Relaxed surfaces of TlTe2Ni18Al12 (P4/mmm)

Miller indices refer to the conventional cell with roughly a = 4.0 Å, c = 27.2 Å. A slab's termination, or an adsorbate's site, needn't be the most stable one. Unless it was free, the lattice is the bulk crystal's, which may come from another functional.

A (101) slab (36 Al, 54 Ni, 6 Te and 3 Tl atoms), relaxed in r2SCAN with the first 41 atoms held:
99
Lattice="3.973 0 0 0 28.1445 0 0 0 27.331" pbc="T T F"
Ni 0 2.848 11.35
Ni 1.987 17.61 11.448
Ni 1.987 4.277 11.554
Al 0 19.049 11.654
Ni 0 5.702 11.757
Ni 1.987 20.48 11.858
Al 1.987 7.085 11.954
Al 0 21.955 12.068
Ni 0 8.572 12.166
Ni 1.987 23.334 12.265
Al 1.987 10.028 12.374
Ni 0 11.497 12.583
Al 1.987 12.951 12.791
Tl 0 27.023 12.791
Ni 0 14.404 12.998
Al 1.987 15.873 13.207
Ni 1.987 2.567 13.317
Ni 0 17.329 13.415
Al 0 3.946 13.513
Al 1.987 18.816 13.627
Ni 1.987 5.422 13.724
Ni 0 20.199 13.824
Al 0 6.852 13.928
Ni 1.987 21.624 14.027
Ni 1.987 8.291 14.133
Ni 0 23.054 14.231
Al 0 9.759 14.342
Te 1.987 24.573 14.448
Ni 1.987 11.217 14.55
Al 0 12.67 14.757
Ni 1.987 14.123 14.964
Te 1.987 0.767 15.066
Al 0 15.582 15.172
Ni 0 2.287 15.283
Ni 1.987 17.049 15.382
Ni 1.987 3.717 15.487
Al 0 18.488 15.587
Ni 0 5.141 15.69
Ni 1.987 19.919 15.791
Al 1.987 6.525 15.887
Al 0 21.394 16.001
Te 1.987 2.818 6.553
Ni 0 3.897 7.469
Ni 1.987 5.158 7.699
Al 1.987 7.761 7.917
Ni 0 6.404 7.972
Tl 0 0.75 8.29
Ni 0 9.183 8.316
Al 1.987 10.651 8.317
Ni 0 12.05 8.723
Al 1.987 13.542 8.757
Ni 0 14.98 9.145
Al 1.987 16.45 9.156
Ni 1.987 3.221 9.253
Ni 0 17.872 9.563
Al 1.987 19.375 9.58
Al 0 4.575 9.675
Ni 1.987 6.077 9.839
Al 0 7.484 10.017
Ni 0 20.684 9.98
Ni 1.987 22.034 10.145
Te 1.987 24.744 10.139
Ni 1.987 8.901 10.212
Ni 0 23.3 10.192
Al 0 10.35 10.395
Ni 1.987 11.773 10.623
Al 0 13.245 10.795
Te 1.987 1.388 11.047
Ni 1.987 14.702 11.041
Al 0 16.149 11.221
Ni 0 8.004 16.091
Al 1.987 9.463 16.324
Ni 1.987 22.799 16.273
Ni 0 10.922 16.503
Al 1.987 12.378 16.745
Tl 0 25.93 16.835
Ni 0 13.849 16.922
Ni 1.987 2.223 17.147
Al 1.987 15.279 17.146
Ni 0 16.729 17.334
Al 0 3.481 17.452
Al 1.987 18.174 17.54
Ni 1.987 4.923 17.588
Ni 0 19.524 17.725
Ni 1.987 20.944 17.888
Al 0 6.302 18.005
Ni 1.987 7.736 17.979
Ni 0 22.354 18.247
Al 0 9.184 18.381
Ni 1.987 10.649 18.397
Te 1.987 23.855 18.631
Al 0 12.077 18.792
Ni 1.987 13.569 18.819
Al 0 14.949 19.225
Ni 1.987 16.428 19.23
Ni 1.987 19.188 19.624
Al 0 17.772 19.663
Al 0 20.549 19.938
Ni 1.987 21.779 19.999

A (102) slab (36 Al, 54 Ni, 6 Te and 3 Tl atoms), relaxed in r2SCAN with the first 62 atoms held:
99
Lattice="3.973 0 0 0 28.9736 0 0 0 29.9703" pbc="T T F"
Ni 0 1.949 11.442
Al 0 9.479 11.524
Ni 0 17.106 11.633
Ni 1.987 3.338 11.838
Ni 1.987 10.896 11.928
Al 1.987 18.55 12.045
Ni 0 4.722 12.232
Al 0 12.308 12.33
Tl 0 26.794 12.33
Ni 0 19.893 12.428
Al 1.987 6.066 12.616
Ni 1.987 13.719 12.733
Ni 1.987 21.277 12.822
Ni 0 7.509 13.027
Al 0 15.136 13.137
Ni 0 22.666 13.219
Ni 1.987 1.404 13.352
Al 1.987 8.923 13.431
Ni 1.987 16.561 13.543
Te 1.987 24.143 13.64
Al 0 2.744 13.734
Ni 0 10.351 13.838
Al 0 17.959 13.942
Ni 1.987 4.177 14.143
Al 1.987 11.763 14.241
Ni 1.987 19.349 14.338
Al 0 5.566 14.539
Ni 0 13.174 14.643
Al 0 20.782 14.747
Te 1.987 28.357 14.841
Ni 1.987 6.964 14.938
Al 1.987 14.602 15.05
Ni 1.987 22.122 15.129
Ni 0 0.859 15.262
Al 0 8.39 15.344
Ni 0 16.016 15.454
Ni 1.987 2.248 15.659
Ni 1.987 9.806 15.748
Al 1.987 17.46 15.865
Ni 0 3.632 16.053
Al 0 11.218 16.151
Ni 0 18.804 16.249
Tl 0 25.705 16.151
Al 1.987 4.976 16.436
Ni 1.987 12.63 16.553
Ni 1.987 20.188 16.643
Ni 0 6.42 16.848
Al 0 14.046 16.957
Ni 0 21.577 17.039
Ni 1.987 0.314 17.173
Al 1.987 7.834 17.251
Ni 1.987 15.472 17.364
Te 1.987 23.053 17.46
Al 0 1.654 17.555
Ni 0 9.262 17.659
Al 0 16.87 17.763
Ni 1.987 3.087 17.964
Al 1.987 10.673 18.061
Ni 1.987 18.259 18.159
Al 0 4.477 18.36
Ni 0 12.085 18.464
Al 0 19.692 18.568
Te 1.987 2.676 6.593
Ni 0 3.507 7.737
Tl 0 0.421 8.083
Ni 1.987 4.744 8.128
Ni 0 5.933 8.579
Al 1.987 7.283 8.705
Ni 0 8.631 9.297
Ni 1.987 2.622 9.404
Al 1.987 10.085 9.502
Al 0 3.891 10.016
Ni 0 11.407 10.104
Al 1.987 12.886 10.326
Ni 1.987 5.351 10.382
Al 0 6.716 10.751
Te 1.987 0.55 10.925
Ni 0 14.254 10.916
Ni 1.987 8.091 11.137
Al 1.987 15.713 11.116
Ni 1.987 5.913 18.666
Al 1.987 13.481 18.873
Ni 1.987 21.039 18.977
Al 0 7.278 19.266
Ni 0 14.891 19.257
Ni 1.987 8.736 19.474
Al 1.987 16.298 19.658
Ni 0 17.611 20.021
Al 0 10.085 20.074
Ni 1.987 11.555 20.293
Ni 1.987 19.007 20.364
Al 0 12.874 20.888
Ni 0 20.351 20.919
Ni 1.987 14.341 21.094
Te 1.987 21.813 21.378
Al 0 15.627 21.702
Ni 1.987 17.042 21.855
Al 0 18.356 22.352
Ni 1.987 19.604 22.542

A (102) slab (36 Al, 54 Ni, 6 Te and 3 Tl atoms), relaxed in r2SCAN with the first 62 atoms held:
99
Lattice="3.973 0 0 0 28.9736 0 0 0 29.9703" pbc="T T F"
Ni 0 1.949 11.442
Al 0 9.479 11.524
Ni 0 17.106 11.633
Ni 1.987 3.338 11.838
Ni 1.987 10.896 11.928
Al 1.987 18.55 12.045
Ni 0 4.722 12.232
Al 0 12.308 12.33
Tl 0 26.794 12.33
Ni 0 19.893 12.428
Al 1.987 6.066 12.616
Ni 1.987 13.719 12.733
Ni 1.987 21.277 12.822
Ni 0 7.509 13.027
Al 0 15.136 13.137
Ni 0 22.666 13.219
Ni 1.987 1.404 13.352
Al 1.987 8.923 13.431
Ni 1.987 16.561 13.543
Te 1.987 24.143 13.64
Al 0 2.744 13.734
Ni 0 10.351 13.838
Al 0 17.959 13.942
Ni 1.987 4.177 14.143
Al 1.987 11.763 14.241
Ni 1.987 19.349 14.338
Al 0 5.566 14.539
Ni 0 13.174 14.643
Al 0 20.782 14.747
Te 1.987 28.357 14.841
Ni 1.987 6.964 14.938
Al 1.987 14.602 15.05
Ni 1.987 22.122 15.129
Ni 0 0.859 15.262
Al 0 8.39 15.344
Ni 0 16.016 15.454
Ni 1.987 2.248 15.659
Ni 1.987 9.806 15.748
Al 1.987 17.46 15.865
Ni 0 3.632 16.053
Al 0 11.218 16.151
Ni 0 18.804 16.249
Tl 0 25.705 16.151
Al 1.987 4.976 16.436
Ni 1.987 12.63 16.553
Ni 1.987 20.188 16.643
Ni 0 6.42 16.848
Al 0 14.046 16.957
Ni 0 21.577 17.039
Ni 1.987 0.314 17.173
Al 1.987 7.834 17.251
Ni 1.987 15.472 17.364
Te 1.987 23.053 17.46
Al 0 1.654 17.555
Ni 0 9.262 17.659
Al 0 16.87 17.763
Ni 1.987 3.087 17.964
Al 1.987 10.673 18.061
Ni 1.987 18.259 18.159
Al 0 4.477 18.36
Ni 0 12.085 18.464
Al 0 19.692 18.568
Te 1.987 2.386 6.941
Ni 0 3.569 7.709
Ni 1.987 4.735 8.125
Ni 0 5.941 8.562
Al 1.987 7.288 8.703
Ni 0 8.638 9.296
Ni 1.987 2.634 9.455
Al 1.987 10.088 9.5
Al 0 3.898 10.006
Ni 0 11.409 10.105
Al 1.987 12.887 10.325
Ni 1.987 5.35 10.379
Al 0 6.717 10.744
Te 1.987 0.576 10.896
Ni 0 14.252 10.916
Ni 1.987 8.091 11.134
Al 1.987 15.711 11.116
Ni 1.987 5.914 18.666
Al 1.987 13.472 18.865
Ni 1.987 21.046 19.069
Al 0 7.276 19.264
Ni 0 14.88 19.252
Ni 1.987 8.737 19.475
Al 1.987 16.282 19.653
Ni 0 17.59 20.025
Tl 0 23.735 20.032
Al 0 10.079 20.074
Ni 1.987 11.547 20.293
Ni 1.987 18.959 20.387
Al 0 12.851 20.888
Ni 0 20.286 20.948
Ni 1.987 14.308 21.086
Te 1.987 21.69 21.607
Al 0 15.569 21.702
Ni 1.987 16.963 21.864
Al 0 18.253 22.372
Ni 1.987 19.442 22.617

A (101) slab (36 Al, 54 Ni, 6 Te and 3 Tl atoms), relaxed in r2SCAN with the first 36 atoms held:
99
Lattice="3.973 0 0 0 28.1445 0 0 0 26.0976" pbc="T T F"
Al 0 10.32 10.925
Te 1.987 25.134 11.031
Ni 1.987 11.778 11.133
Al 0 13.231 11.34
Ni 1.987 14.684 11.548
Te 1.987 1.328 11.65
Al 0 16.142 11.756
Ni 0 2.848 11.866
Ni 1.987 17.61 11.965
Ni 1.987 4.277 12.07
Al 0 19.049 12.17
Ni 0 5.702 12.273
Ni 1.987 20.48 12.374
Al 1.987 7.085 12.471
Al 0 21.955 12.584
Ni 0 8.572 12.683
Ni 1.987 23.334 12.781
Al 1.987 10.028 12.89
Ni 0 11.497 13.1
Al 1.987 12.951 13.307
Tl 0 27.023 13.307
Ni 0 14.404 13.514
Al 1.987 15.873 13.724
Ni 1.987 2.567 13.833
Ni 0 17.329 13.931
Al 0 3.946 14.03
Al 1.987 18.816 14.143
Ni 1.987 5.422 14.24
Ni 0 20.199 14.341
Al 0 6.852 14.444
Ni 1.987 21.624 14.544
Ni 1.987 8.291 14.649
Ni 0 23.054 14.748
Al 0 9.759 14.859
Te 1.987 24.573 14.964
Ni 1.987 11.217 15.066
Te 1.987 2.724 7.112
Ni 1.987 12.583 7.399
Al 0 13.906 7.353
Ni 1.987 15.324 7.722
Al 0 16.739 7.693
Ni 0 3.79 8.03
Ni 1.987 18.148 8.104
Al 0 19.587 8.086
Ni 1.987 5.063 8.258
Al 1.987 7.682 8.43
Ni 0 6.334 8.498
Ni 1.987 20.941 8.534
Al 0 22.365 8.675
Ni 0 9.097 8.836
Al 1.987 10.585 8.798
Tl 0 0.676 8.887
Ni 1.987 23.599 9.017
Ni 0 12 9.098
Al 1.987 13.555 9.415
Ni 0 15.018 9.618
Ni 1.987 3.145 9.827
Al 1.987 16.447 9.796
Ni 0 17.883 10.006
Al 0 4.548 10.202
Al 1.987 19.329 10.212
Ni 1.987 6.065 10.364
Ni 0 20.671 10.429
Al 0 7.455 10.539
Ni 1.987 8.898 10.702
Ni 1.987 22.096 10.691
Ni 0 23.594 10.802
Al 0 12.679 15.293
Ni 1.987 14.127 15.495
Te 1.987 0.81 15.711
Al 0 15.561 15.702
Ni 0 2.348 15.862
Ni 1.987 3.812 15.929
Ni 1.987 17.001 15.884
Al 0 18.422 16.083
Ni 0 5.228 16.194
Ni 1.987 19.826 16.252
Al 1.987 6.577 16.384
Al 0 21.341 16.419
Ni 0 8.036 16.568
Ni 1.987 22.741 16.788
Al 1.987 9.547 16.911
Ni 0 10.966 17.008
Al 1.987 12.38 17.373
Ni 0 13.878 17.385
Ni 1.987 2.359 17.668
Tl 0 25.212 17.729
Al 1.987 15.277 17.795
Ni 0 16.734 17.787
Al 0 3.566 17.997
Ni 1.987 4.968 18.08
Ni 0 19.525 18.12
Al 1.987 18.163 18.177
Ni 1.987 20.801 18.358
Al 0 6.315 18.543
Ni 1.987 7.698 18.457
Ni 0 22.056 18.606
Al 0 9.137 18.736
Te 1.987 23.165 19.481

A (113) slab (48 Al, 72 Ni, 8 Te and 4 Tl atoms), relaxed in r2SCAN with the first 55 atoms held:
132
Lattice="5.6187 0 0 2.8094 29.1095 0 0 0 25.1561" pbc="T T F"
Ni 4.214 19.123 10.728
Ni 7.023 19.123 10.728
Te 5.619 23.759 10.663
Al 2.809 14.534 10.808
Al 5.619 14.523 10.804
Al 5.619 5.224 10.927
Al 2.809 5.269 10.94
Ni 1.405 9.896 10.872
Ni 4.214 9.896 10.872
Ni 1.405 0.72 11.032
Ni 4.214 0.72 11.032
Tl 2.809 25.856 11.297
Ni 4.214 21.883 11.563
Ni 7.023 21.883 11.563
Ni 1.405 12.706 11.722
Ni 4.214 12.706 11.722
Al 5.619 17.333 11.654
Al 2.809 17.379 11.668
Al 2.809 8.08 11.79
Al 5.619 8.068 11.787
Ni 1.405 3.48 11.867
Ni 4.214 3.48 11.867
Te 5.619 27.953 11.932
Ni 2.809 20.093 12.489
Al 5.619 20.142 12.504
Al 2.809 10.894 12.642
Al 5.619 10.894 12.642
Ni 4.214 15.535 12.578
Ni 7.023 15.535 12.578
Ni 1.405 6.254 12.706
Ni 4.214 6.254 12.706
Al 5.619 1.647 12.78
Ni 2.809 1.695 12.794
Ni 4.214 18.309 13.417
Ni 7.023 18.309 13.417
Te 2.809 22.945 13.352
Al 2.809 13.709 13.493
Al 5.619 13.721 13.497
Al 2.809 4.41 13.616
Al 5.619 4.456 13.629
Ni 1.405 9.083 13.561
Ni 4.214 9.083 13.561
Ni 4.214 29.016 13.721
Ni 7.023 29.016 13.721
Tl 5.619 25.043 13.986
Al 2.809 16.52 14.343
Ni 4.214 21.069 14.252
Ni 7.023 21.069 14.252
Ni 1.405 11.893 14.411
Ni 4.214 11.893 14.411
Al 5.619 16.565 14.357
Al 2.809 7.255 14.476
Al 5.619 7.266 14.479
Ni 1.405 2.666 14.556
Ni 4.214 2.666 14.556
Te 2.818 21.847 6.976
Tl 5.634 23.901 6.979
Al 2.818 12.469 7.276
Al 5.609 12.474 7.278
Ni 4.216 17.277 7.339
Ni 1.419 8 7.421
Ni 4.2 8.004 7.423
Ni 2.813 3.258 7.644
Al 5.614 3.158 7.672
Al 2.846 15.44 8.049
Al 2.809 6.134 8.084
Al 5.619 6.193 8.119
Al 5.589 15.456 8.054
Ni 4.144 19.985 8.134
Ni 1.406 10.737 8.163
Ni 4.212 10.732 8.169
Ni 7.084 20.074 8.187
Ni 1.462 1.505 8.485
Ni 4.155 1.5 8.485
Ni 1.403 13.66 8.876
Al 2.766 18.187 8.909
Al 5.644 18.257 8.912
Ni 4.243 22.514 8.931
Ni 7.01 22.53 8.948
Ni 4.215 13.587 8.97
Ni 1.393 4.445 9.143
Ni 4.225 4.449 9.144
Al 2.808 8.939 9.077
Al 5.62 8.942 9.066
Te 2.811 28.747 9.193
Al 2.802 11.739 9.921
Al 5.626 11.74 9.919
Ni 4.212 16.374 9.923
Ni 7.021 16.359 9.886
Ni 5.608 20.832 9.868
Ni 1.404 7.083 10.033
Ni 4.215 7.083 10.033
Al 2.822 20.894 9.963
Al 2.81 2.528 10.133
Ni 5.618 2.548 10.152
Te 2.81 27.129 14.788
Ni 5.59 19.244 15.134
Ni 7.026 14.676 15.233
Al 2.835 19.263 15.151
Al 2.809 0.889 15.296
Ni 4.215 14.685 15.27
Ni 5.619 0.949 15.406
Al 2.799 10.052 15.388
Al 5.629 10.057 15.398
Ni 1.399 5.395 15.478
Ni 4.22 5.393 15.475
Ni 7.008 17.416 16.113
Te 5.643 22.156 16.088
Ni 1.404 8.242 16.239
Ni 4.215 8.242 16.237
Ni 4.234 17.284 16.168
Al 5.585 12.831 16.271
Al 2.851 12.851 16.264
Al 5.619 3.532 16.401
Al 2.809 3.612 16.422
Ni 4.223 28.399 16.405
Ni 7.015 28.4 16.403
Ni 4.135 20.337 16.802
Ni 7.074 20.252 16.792
Ni 4.201 11.005 17.02
Ni 1.478 1.746 17.085
Ni 4.142 1.746 17.085
Al 2.81 6.528 17.145
Al 5.618 6.516 17.142
Ni 1.421 11.114 17.055
Al 5.652 15.598 17.097
Al 2.761 15.664 17.126
Ni 2.855 18.531 17.639
Al 5.558 18.647 17.612
Ni 1.411 13.802 17.833
Te 2.811 0.015 18.379
Tl 2.808 27.071 18.403

A (112) slab (48 Al, 72 Ni, 8 Te and 4 Tl atoms), relaxed in r2SCAN with the first 48 atoms held:
132
Lattice="5.6187 0 0 0 28.4235 0 0 0 25.4063" pbc="T T F"
Te 2.809 25.165 10.683
Ni 1.405 5.646 11.045
Ni 4.214 5.646 11.045
Al 0 13.101 11.116
Al 2.809 13.101 11.116
Tl 0 27.313 11.116
Ni 1.405 20.556 11.186
Ni 4.214 20.556 11.186
Te 2.809 1.037 11.549
Ni 1.405 8.487 11.618
Ni 4.214 8.487 11.618
Al 0 15.995 11.699
Al 2.809 15.984 11.697
Ni 1.405 23.383 11.756
Ni 4.214 23.383 11.756
Al 0 3.908 12.128
Ni 2.809 3.958 12.138
Ni 1.405 11.384 12.202
Ni 4.214 11.384 12.202
Al 0 18.909 12.287
Al 2.809 18.862 12.277
Al 2.809 6.738 12.698
Al 0 6.785 12.708
Ni 1.405 14.262 12.783
Ni 4.214 14.262 12.783
Ni 0 21.689 12.848
Al 2.809 21.739 12.858
Ni 1.405 2.264 13.229
Ni 4.214 2.264 13.229
Al 0 9.663 13.288
Al 2.809 9.651 13.286
Ni 1.405 17.159 13.367
Ni 4.214 17.159 13.367
Te 0 24.61 13.436
Ni 1.405 5.091 13.799
Ni 4.214 5.091 13.799
Al 0 12.546 13.87
Al 2.809 12.546 13.87
Ni 1.405 20.001 13.94
Ni 4.214 20.001 13.94
Tl 2.809 26.758 13.87
Te 0 0.482 14.303
Ni 1.405 7.932 14.372
Ni 4.214 7.932 14.372
Al 0 15.429 14.451
Al 2.809 15.44 14.453
Ni 1.405 22.827 14.51
Ni 4.214 22.827 14.51
Al 0 7.766 7.327
Ni 1.409 15.524 7.377
Ni 4.21 15.524 7.377
Te 0 25.272 7.414
Ni 0 22.737 7.546
Al 2.809 22.653 7.624
Ni 1.582 3.803 7.755
Ni 4.037 3.803 7.755
Al 0 10.734 7.781
Al 2.809 10.76 7.799
Ni 1.396 18.249 7.925
Ni 4.223 18.249 7.925
Tl 2.809 27.024 7.949
Al 0 13.766 8.21
Al 2.809 13.764 8.224
Ni 1.431 6.169 8.346
Ni 4.188 6.169 8.346
Te 0 2.001 8.416
Ni 1.338 20.99 8.492
Ni 4.28 20.99 8.492
Ni 1.414 9.046 8.797
Ni 4.204 9.046 8.797
Al 0 16.583 8.926
Al 2.809 16.601 8.925
Ni 1.428 23.977 9.041
Ni 4.191 23.977 9.041
Ni 1.395 12.031 9.327
Ni 4.224 12.031 9.327
Ni 0 4.534 9.44
Al 0 19.348 9.511
Al 2.809 19.416 9.489
Al 2.809 4.42 9.581
Al 0 7.295 9.947
Al 2.809 7.365 9.893
Ni 1.404 14.823 10.06
Ni 4.215 14.823 10.06
Ni 2.809 22.193 10.09
Al 0 22.282 10.084
Ni 1.331 2.745 10.494
Ni 4.287 2.745 10.494
Al 0 10.226 10.484
Al 2.809 10.249 10.503
Ni 1.407 17.694 10.667
Ni 4.212 17.694 10.667
Ni 0 3.388 14.846
Al 2.809 3.367 14.907
Ni 1.405 10.821 14.934
Ni 4.214 10.821 14.934
Al 0 18.296 15.06
Al 2.809 18.36 15.078
Al 2.809 6.271 15.436
Al 0 6.29 15.485
Al 0 21.146 15.46
Ni 1.403 13.605 15.633
Ni 4.216 13.605 15.633
Ni 2.809 21.078 15.562
Ni 1.408 1.681 15.97
Ni 4.211 1.681 15.97
Al 0 9.052 16.09
Al 2.809 9.054 16.081
Ni 1.411 16.584 16.208
Ni 4.207 16.584 16.208
Ni 1.343 4.646 16.452
Ni 4.275 4.646 16.452
Te 2.809 23.597 16.537
Ni 1.377 19.455 16.739
Ni 4.241 19.455 16.739
Al 0 11.868 16.771
Al 2.809 11.879 16.766
Ni 1.456 7.346 17.116
Ni 4.163 7.346 17.116
Tl 0 27.224 17.135
Al 0 14.861 17.168
Al 2.809 14.852 17.162
Ni 1.239 21.821 17.263
Ni 4.38 21.821 17.263
Al 0 2.94 17.382
Ni 2.809 3.039 17.514
Ni 1.413 10.121 17.633
Ni 4.206 10.121 17.633
Te 2.809 0.53 17.74
Al 0 17.827 17.79
Al 2.809 17.848 17.781
Al 2.809 5.536 18.052
